Relaxed structures from a DFT study of H2S adsorbed on diamond(100)-(2×1), with one H on each dimer atom

They can include metastable forms and reference structures, such as a clean host or a free molecule. Learned potentials proposed many of the starting structures, and made any amorphous part.

A slab (C128H34S), relaxed in r2SCAN+rVV10 with the first 64 atoms held:
163
Lattice="10.0616 0 0 0 10.0616 0 0 0 25" pbc="T T F"
H 0 0.053 5.001
H 2.515 0.054 5
H 5.031 0.055 5
H 7.546 0.054 5
H 0 2.539 5.028
H 2.516 2.54 5.028
H 5.031 2.541 5.029
H 7.546 2.54 5.028
H 0 5.085 5
H 2.516 5.085 5
H 5.031 5.085 5.001
H 7.546 5.085 5
H 0 7.57 5.028
H 2.517 7.57 5.029
H 5.031 7.57 5.028
H 7.545 7.57 5.029
C 0 0.473 6.012
C 2.515 0.473 6.011
C 5.031 0.474 6.012
C 7.546 0.473 6.011
C 0 2.096 6.029
C 2.515 2.097 6.029
C 5.031 2.097 6.03
C 7.546 2.097 6.029
C 0 5.504 6.012
C 2.515 5.504 6.012
C 5.031 5.504 6.012
C 7.546 5.504 6.012
C 0 7.127 6.03
C 2.516 7.127 6.03
C 5.031 7.127 6.029
C 7.546 7.127 6.03
C 1.258 0.11 6.818
C 3.773 0.11 6.818
C 6.288 0.11 6.818
C 8.804 0.11 6.818
C 1.258 2.446 6.843
C 3.773 2.446 6.844
C 6.289 2.446 6.844
C 8.804 2.446 6.843
C 1.258 5.141 6.818
C 3.773 5.141 6.819
C 6.288 5.141 6.819
C 8.804 5.141 6.818
C 1.258 7.477 6.843
C 3.774 7.477 6.843
C 6.288 7.477 6.843
C 8.804 7.477 6.843
C 1.258 3.808 7.638
C 3.773 3.808 7.638
C 6.289 3.808 7.638
C 8.804 3.808 7.638
C 1.258 8.839 7.638
C 3.773 8.839 7.638
C 6.288 8.839 7.638
C 8.804 8.839 7.638
C 1.258 1.258 7.823
C 3.773 1.258 7.823
C 6.288 1.258 7.823
C 8.804 1.258 7.823
C 1.258 6.289 7.823
C 3.773 6.289 7.824
C 6.288 6.289 7.824
C 8.804 6.289 7.823
C 0 3.809 8.563
C 2.515 3.809 8.563
C 5.031 3.809 8.563
C 7.546 3.809 8.563
C 0 8.839 8.563
C 2.515 8.839 8.563
C 5.031 8.839 8.564
C 7.546 8.839 8.563
C 0 1.261 8.675
C 2.515 1.261 8.675
C 5.031 1.261 8.675
C 7.546 1.261 8.675
C 0 6.292 8.675
C 2.515 6.292 8.675
C 5.031 6.292 8.676
C 7.546 6.292 8.675
C 0 2.556 9.456
C 2.515 2.556 9.457
C 5.031 2.556 9.457
C 7.546 2.556 9.456
C 0 7.587 9.457
C 2.515 7.587 9.457
C 5.031 7.587 9.457
C 7.546 7.587 9.457
C 0 0.008 9.569
C 2.515 0.008 9.569
C 5.031 0.008 9.569
C 7.546 0.008 9.569
C 0 5.039 9.569
C 2.515 5.039 9.569
C 5.031 5.039 9.569
C 7.546 5.039 9.569
C 1.258 2.558 10.308
C 3.773 2.558 10.308
C 6.289 2.558 10.309
C 8.804 2.558 10.308
C 1.258 7.589 10.309
C 3.773 7.589 10.309
C 6.288 7.589 10.309
C 8.804 7.589 10.309
C 1.258 0.009 10.494
C 3.773 0.009 10.494
C 6.289 0.009 10.494
C 8.804 0.009 10.494
C 1.258 5.04 10.494
C 3.773 5.04 10.495
C 6.289 5.04 10.495
C 8.804 5.04 10.494
C 1.258 1.371 11.288
C 3.774 1.371 11.289
C 6.289 1.371 11.29
C 8.803 1.371 11.288
C 1.257 3.707 11.313
C 3.774 3.707 11.313
C 6.289 3.707 11.314
C 8.804 3.707 11.313
C 1.258 6.402 11.29
C 3.773 6.402 11.29
C 6.289 6.402 11.29
C 8.804 6.402 11.29
C 1.258 8.738 11.313
C 3.773 8.738 11.314
C 6.289 8.738 11.313
C 8.804 8.738 11.313
C -0.001 1.72 12.101
C 2.516 1.72 12.102
C 5.031 1.721 12.103
C 7.547 1.721 12.103
C -0.001 3.344 12.119
C 2.516 3.343 12.118
C 5.031 3.344 12.12
C 7.547 3.344 12.12
C 0 6.753 12.103
C 2.515 6.753 12.103
C 5.031 6.752 12.103
C 7.546 6.752 12.103
C 0 8.376 12.12
C 2.515 8.376 12.12
C 5.031 8.375 12.12
C 7.546 8.375 12.12
H 2.518 1.272 13.101
H 5.03 1.28 13.105
H 7.549 1.281 13.106
H 10.057 1.272 13.1
H 2.52 3.774 13.126
H 5.031 3.764 13.131
H 7.548 3.762 13.132
H 10.057 3.765 13.13
H 0 6.312 13.106
H 2.515 6.313 13.106
H 5.031 6.312 13.106
H 7.547 6.311 13.105
H 0.001 8.795 13.132
H 2.514 8.796 13.132
H 5.031 8.794 13.131
H 7.547 8.794 13.131
H 1.538 2.726 14.897
S 0.79 1.986 15.73
H 1.458 2.427 16.808

A slab (C128H34S), relaxed in r2SCAN+rVV10 with the first 64 atoms held:
163
Lattice="10.0616 0 0 0 10.0616 0 0 0 25" pbc="T T F"
H 0 0.053 5.001
H 2.515 0.054 5
H 5.031 0.055 5
H 7.546 0.054 5
H 0 2.539 5.028
H 2.516 2.54 5.028
H 5.031 2.541 5.029
H 7.546 2.54 5.028
H 0 5.085 5
H 2.516 5.085 5
H 5.031 5.085 5.001
H 7.546 5.085 5
H 0 7.57 5.028
H 2.517 7.57 5.029
H 5.031 7.57 5.028
H 7.545 7.57 5.029
C 0 0.473 6.012
C 2.515 0.473 6.011
C 5.031 0.474 6.012
C 7.546 0.473 6.011
C 0 2.096 6.029
C 2.515 2.097 6.029
C 5.031 2.097 6.03
C 7.546 2.097 6.029
C 0 5.504 6.012
C 2.515 5.504 6.012
C 5.031 5.504 6.012
C 7.546 5.504 6.012
C 0 7.127 6.03
C 2.516 7.127 6.03
C 5.031 7.127 6.029
C 7.546 7.127 6.03
C 1.258 0.11 6.818
C 3.773 0.11 6.818
C 6.288 0.11 6.818
C 8.804 0.11 6.818
C 1.258 2.446 6.843
C 3.773 2.446 6.844
C 6.289 2.446 6.844
C 8.804 2.446 6.843
C 1.258 5.141 6.818
C 3.773 5.141 6.819
C 6.288 5.141 6.819
C 8.804 5.141 6.818
C 1.258 7.477 6.843
C 3.774 7.477 6.843
C 6.288 7.477 6.843
C 8.804 7.477 6.843
C 1.258 3.808 7.638
C 3.773 3.808 7.638
C 6.289 3.808 7.638
C 8.804 3.808 7.638
C 1.258 8.839 7.638
C 3.773 8.839 7.638
C 6.288 8.839 7.638
C 8.804 8.839 7.638
C 1.258 1.258 7.823
C 3.773 1.258 7.823
C 6.288 1.258 7.823
C 8.804 1.258 7.823
C 1.258 6.289 7.823
C 3.773 6.289 7.824
C 6.288 6.289 7.824
C 8.804 6.289 7.823
C 0 3.808 8.563
C 2.515 3.808 8.563
C 5.031 3.808 8.563
C 7.546 3.808 8.563
C 0 8.84 8.563
C 2.515 8.839 8.563
C 5.03 8.84 8.563
C 7.546 8.839 8.563
C 0 1.261 8.675
C 2.515 1.261 8.675
C 5.031 1.261 8.675
C 7.546 1.261 8.675
C 0 6.292 8.675
C 2.515 6.292 8.675
C 5.03 6.292 8.675
C 7.546 6.292 8.675
C 0 2.556 9.457
C 2.515 2.556 9.457
C 5.031 2.556 9.457
C 7.546 2.556 9.457
C 0 7.587 9.456
C 2.515 7.587 9.457
C 5.03 7.587 9.457
C 7.546 7.587 9.456
C 0 0.009 9.569
C 2.515 0.008 9.569
C 5.031 0.009 9.569
C 7.546 0.009 9.569
C 0 5.039 9.568
C 2.515 5.039 9.569
C 5.031 5.039 9.569
C 7.546 5.039 9.569
C 1.258 2.558 10.308
C 3.773 2.558 10.308
C 6.289 2.558 10.308
C 8.804 2.558 10.308
C 1.258 7.589 10.308
C 3.773 7.589 10.309
C 6.288 7.589 10.307
C 8.804 7.589 10.307
C 1.258 0.009 10.494
C 3.773 0.009 10.494
C 6.288 0.009 10.494
C 8.804 0.009 10.494
C 1.258 5.039 10.494
C 3.773 5.039 10.494
C 6.288 5.039 10.494
C 8.804 5.039 10.494
C 1.258 1.371 11.29
C 3.773 1.371 11.289
C 6.289 1.371 11.289
C 8.804 1.371 11.289
C 1.258 3.707 11.313
C 3.773 3.707 11.313
C 6.289 3.707 11.313
C 8.804 3.707 11.313
C 1.258 6.402 11.289
C 3.773 6.402 11.289
C 6.288 6.402 11.288
C 8.804 6.402 11.288
C 1.258 8.738 11.313
C 3.773 8.738 11.313
C 6.288 8.738 11.312
C 8.804 8.738 11.312
C 0 1.722 12.103
C 2.515 1.722 12.103
C 5.031 1.722 12.103
C 7.546 1.722 12.103
C 0 3.344 12.12
C 2.515 3.344 12.12
C 5.031 3.344 12.12
C 7.546 3.344 12.12
C 0 6.752 12.101
C 2.515 6.752 12.103
C 5.031 6.752 12.102
C 7.546 6.751 12.101
C 0 8.376 12.119
C 2.515 8.375 12.12
C 5.031 8.375 12.12
C 7.546 8.375 12.118
H -0.001 1.282 13.106
H 2.515 1.281 13.105
H 5.031 1.281 13.105
H 7.547 1.282 13.106
H -0.001 3.763 13.132
H 2.515 3.763 13.131
H 5.032 3.763 13.131
H 7.547 3.764 13.132
H 0.002 6.302 13.101
H 2.515 6.311 13.105
H 5.032 6.309 13.104
H 7.547 6.302 13.099
H 0.002 8.803 13.127
H 2.515 8.795 13.131
H 5.031 8.796 13.131
H 7.545 8.802 13.127
H 9.005 7.52 14.832
H 7.143 7.489 15.305
S 8.305 7.393 15.97

A slab (C128H34S), relaxed in r2SCAN+rVV10 with the first 64 atoms held:
163
Lattice="10.0616 0 0 0 10.0616 0 0 0 25" pbc="T T F"
H 0 0.053 5.001
H 2.515 0.054 5
H 5.031 0.055 5
H 7.546 0.054 5
H 0 2.539 5.028
H 2.516 2.54 5.028
H 5.031 2.541 5.029
H 7.546 2.54 5.028
H 0 5.085 5
H 2.516 5.085 5
H 5.031 5.085 5.001
H 7.546 5.085 5
H 0 7.57 5.028
H 2.517 7.57 5.029
H 5.031 7.57 5.028
H 7.545 7.57 5.029
C 0 0.473 6.012
C 2.515 0.473 6.011
C 5.031 0.474 6.012
C 7.546 0.473 6.011
C 0 2.096 6.029
C 2.515 2.097 6.029
C 5.031 2.097 6.03
C 7.546 2.097 6.029
C 0 5.504 6.012
C 2.515 5.504 6.012
C 5.031 5.504 6.012
C 7.546 5.504 6.012
C 0 7.127 6.03
C 2.516 7.127 6.03
C 5.031 7.127 6.029
C 7.546 7.127 6.03
C 1.258 0.11 6.818
C 3.773 0.11 6.818
C 6.288 0.11 6.818
C 8.804 0.11 6.818
C 1.258 2.446 6.843
C 3.773 2.446 6.844
C 6.289 2.446 6.844
C 8.804 2.446 6.843
C 1.258 5.141 6.818
C 3.773 5.141 6.819
C 6.288 5.141 6.819
C 8.804 5.141 6.818
C 1.258 7.477 6.843
C 3.774 7.477 6.843
C 6.288 7.477 6.843
C 8.804 7.477 6.843
C 1.258 3.808 7.638
C 3.773 3.808 7.638
C 6.289 3.808 7.638
C 8.804 3.808 7.638
C 1.258 8.839 7.638
C 3.773 8.839 7.638
C 6.288 8.839 7.638
C 8.804 8.839 7.638
C 1.258 1.258 7.823
C 3.773 1.258 7.823
C 6.288 1.258 7.823
C 8.804 1.258 7.823
C 1.258 6.289 7.823
C 3.773 6.289 7.824
C 6.288 6.289 7.824
C 8.804 6.289 7.823
C 0 3.808 8.563
C 2.515 3.808 8.564
C 5.031 3.808 8.563
C 7.546 3.808 8.563
C 0 8.839 8.563
C 2.515 8.839 8.563
C 5.031 8.84 8.563
C 7.546 8.839 8.563
C 0 1.261 8.675
C 2.515 1.261 8.675
C 5.031 1.261 8.675
C 7.546 1.261 8.675
C 0 6.292 8.675
C 2.515 6.292 8.675
C 5.031 6.292 8.675
C 7.546 6.292 8.675
C 0 2.556 9.457
C 2.515 2.556 9.457
C 5.031 2.556 9.457
C 7.546 2.556 9.457
C 0 7.587 9.457
C 2.515 7.587 9.457
C 5.031 7.587 9.457
C 7.546 7.587 9.456
C 0 0.008 9.569
C 2.515 0.009 9.569
C 5.031 0.009 9.569
C 7.546 0.009 9.569
C 0 5.039 9.569
C 2.515 5.039 9.569
C 5.031 5.039 9.569
C 7.546 5.039 9.569
C 1.258 2.558 10.309
C 3.773 2.558 10.309
C 6.288 2.558 10.309
C 8.804 2.558 10.308
C 1.258 7.589 10.309
C 3.773 7.589 10.308
C 6.289 7.589 10.307
C 8.804 7.589 10.308
C 1.258 0.009 10.494
C 3.773 0.009 10.494
C 6.289 0.009 10.494
C 8.804 0.009 10.494
C 1.258 5.039 10.495
C 3.773 5.039 10.494
C 6.289 5.039 10.494
C 8.804 5.039 10.494
C 1.258 1.371 11.29
C 3.773 1.371 11.29
C 6.288 1.371 11.29
C 8.804 1.371 11.29
C 1.258 3.707 11.314
C 3.773 3.707 11.314
C 6.288 3.707 11.314
C 8.804 3.707 11.314
C 1.258 6.402 11.29
C 3.773 6.402 11.288
C 6.288 6.402 11.288
C 8.804 6.402 11.289
C 1.258 8.738 11.313
C 3.773 8.738 11.312
C 6.288 8.738 11.312
C 8.804 8.738 11.313
C 0 1.721 12.103
C 2.515 1.721 12.103
C 5.031 1.721 12.104
C 7.546 1.721 12.103
C 0 3.344 12.12
C 2.515 3.344 12.12
C 5.031 3.344 12.121
C 7.546 3.344 12.12
C 0 6.752 12.103
C 2.516 6.752 12.103
C 5.031 6.752 12.101
C 7.546 6.752 12.102
C 0 8.375 12.12
C 2.516 8.375 12.12
C 5.031 8.376 12.118
C 7.546 8.376 12.119
H 0 1.281 13.105
H 2.516 1.281 13.106
H 5.031 1.281 13.106
H 7.545 1.281 13.106
H 0 3.763 13.131
H 2.516 3.763 13.132
H 5.031 3.763 13.132
H 7.546 3.763 13.132
H 0 6.311 13.105
H 2.516 6.309 13.105
H 5.031 6.302 13.099
H 7.547 6.304 13.102
H 0 8.795 13.131
H 2.516 8.797 13.131
H 5.031 8.805 13.125
H 7.547 8.802 13.129
H 6.335 7.532 14.943
H 4.426 7.553 15.171
S 5.491 7.532 15.987

A slab (C128H34S), relaxed in r2SCAN+rVV10 with the first 64 atoms held:
163
Lattice="10.0616 0 0 0 10.0616 0 0 0 25" pbc="T T F"
H 0 0.053 5.001
H 2.515 0.054 5
H 5.031 0.055 5
H 7.546 0.054 5
H 0 2.539 5.028
H 2.516 2.54 5.028
H 5.031 2.541 5.029
H 7.546 2.54 5.028
H 0 5.085 5
H 2.516 5.085 5
H 5.031 5.085 5.001
H 7.546 5.085 5
H 0 7.57 5.028
H 2.517 7.57 5.029
H 5.031 7.57 5.028
H 7.545 7.57 5.029
C 0 0.473 6.012
C 2.515 0.473 6.011
C 5.031 0.474 6.012
C 7.546 0.473 6.011
C 0 2.096 6.029
C 2.515 2.097 6.029
C 5.031 2.097 6.03
C 7.546 2.097 6.029
C 0 5.504 6.012
C 2.515 5.504 6.012
C 5.031 5.504 6.012
C 7.546 5.504 6.012
C 0 7.127 6.03
C 2.516 7.127 6.03
C 5.031 7.127 6.029
C 7.546 7.127 6.03
C 1.258 0.11 6.818
C 3.773 0.11 6.818
C 6.288 0.11 6.818
C 8.804 0.11 6.818
C 1.258 2.446 6.843
C 3.773 2.446 6.844
C 6.289 2.446 6.844
C 8.804 2.446 6.843
C 1.258 5.141 6.818
C 3.773 5.141 6.819
C 6.288 5.141 6.819
C 8.804 5.141 6.818
C 1.258 7.477 6.843
C 3.774 7.477 6.843
C 6.288 7.477 6.843
C 8.804 7.477 6.843
C 1.258 3.808 7.638
C 3.773 3.808 7.638
C 6.289 3.808 7.638
C 8.804 3.808 7.638
C 1.258 8.839 7.638
C 3.773 8.839 7.638
C 6.288 8.839 7.638
C 8.804 8.839 7.638
C 1.258 1.258 7.823
C 3.773 1.258 7.823
C 6.288 1.258 7.823
C 8.804 1.258 7.823
C 1.258 6.289 7.823
C 3.773 6.289 7.824
C 6.288 6.289 7.824
C 8.804 6.289 7.823
C 0 3.809 8.563
C 2.515 3.809 8.563
C 5.031 3.809 8.563
C 7.546 3.809 8.563
C 0 8.839 8.563
C 2.515 8.839 8.563
C 5.031 8.839 8.563
C 7.546 8.839 8.563
C 0 1.261 8.675
C 2.515 1.261 8.675
C 5.031 1.261 8.675
C 7.546 1.261 8.675
C 0 6.292 8.675
C 2.515 6.292 8.675
C 5.031 6.292 8.675
C 7.546 6.292 8.675
C 0 2.556 9.456
C 2.515 2.556 9.456
C 5.031 2.556 9.456
C 7.546 2.556 9.456
C 0 7.587 9.457
C 2.515 7.587 9.457
C 5.031 7.587 9.457
C 7.546 7.587 9.457
C 0 0.008 9.568
C 2.515 0.008 9.568
C 5.031 0.008 9.568
C 7.546 0.008 9.568
C 0 5.039 9.569
C 2.515 5.039 9.569
C 5.031 5.039 9.569
C 7.546 5.039 9.569
C 1.258 2.558 10.308
C 3.773 2.558 10.307
C 6.288 2.558 10.308
C 8.804 2.558 10.307
C 1.258 7.589 10.308
C 3.773 7.589 10.309
C 6.288 7.589 10.308
C 8.804 7.589 10.308
C 1.258 0.009 10.494
C 3.773 0.009 10.494
C 6.288 0.009 10.493
C 8.804 0.009 10.493
C 1.258 5.04 10.494
C 3.773 5.04 10.494
C 6.289 5.04 10.494
C 8.804 5.04 10.494
C 1.258 1.371 11.289
C 3.772 1.371 11.287
C 6.289 1.37 11.288
C 8.805 1.371 11.287
C 1.258 3.707 11.313
C 3.772 3.707 11.313
C 6.289 3.707 11.313
C 8.805 3.707 11.313
C 1.258 6.402 11.289
C 3.773 6.402 11.29
C 6.288 6.402 11.29
C 8.804 6.402 11.289
C 1.258 8.738 11.313
C 3.773 8.738 11.313
C 6.289 8.738 11.313
C 8.804 8.738 11.313
C 0 1.721 12.102
C 2.515 1.721 12.103
C 5.03 1.72 12.1
C 7.547 1.72 12.1
C 0 3.344 12.12
C 2.515 3.344 12.12
C 5.031 3.343 12.119
C 7.547 3.343 12.119
C 0 6.753 12.103
C 2.515 6.753 12.103
C 5.031 6.753 12.103
C 7.546 6.753 12.103
C 0 8.376 12.12
C 2.515 8.376 12.12
C 5.031 8.376 12.119
C 7.546 8.376 12.119
H 2.517 1.281 13.105
H 5.022 1.277 13.101
H 7.555 1.277 13.101
H 10.06 1.281 13.105
H 0 3.762 13.131
H 2.515 3.762 13.131
H 5.027 3.765 13.13
H 7.551 3.766 13.13
H 0 6.312 13.105
H 2.515 6.312 13.105
H 5.03 6.312 13.106
H 7.547 6.312 13.106
H 0 8.795 13.131
H 2.515 8.795 13.131
H 5.029 8.795 13.131
H 7.548 8.795 13.131
H 6.307 2.489 14.867
H 6.271 0.597 15.224
S 6.282 1.717 15.964
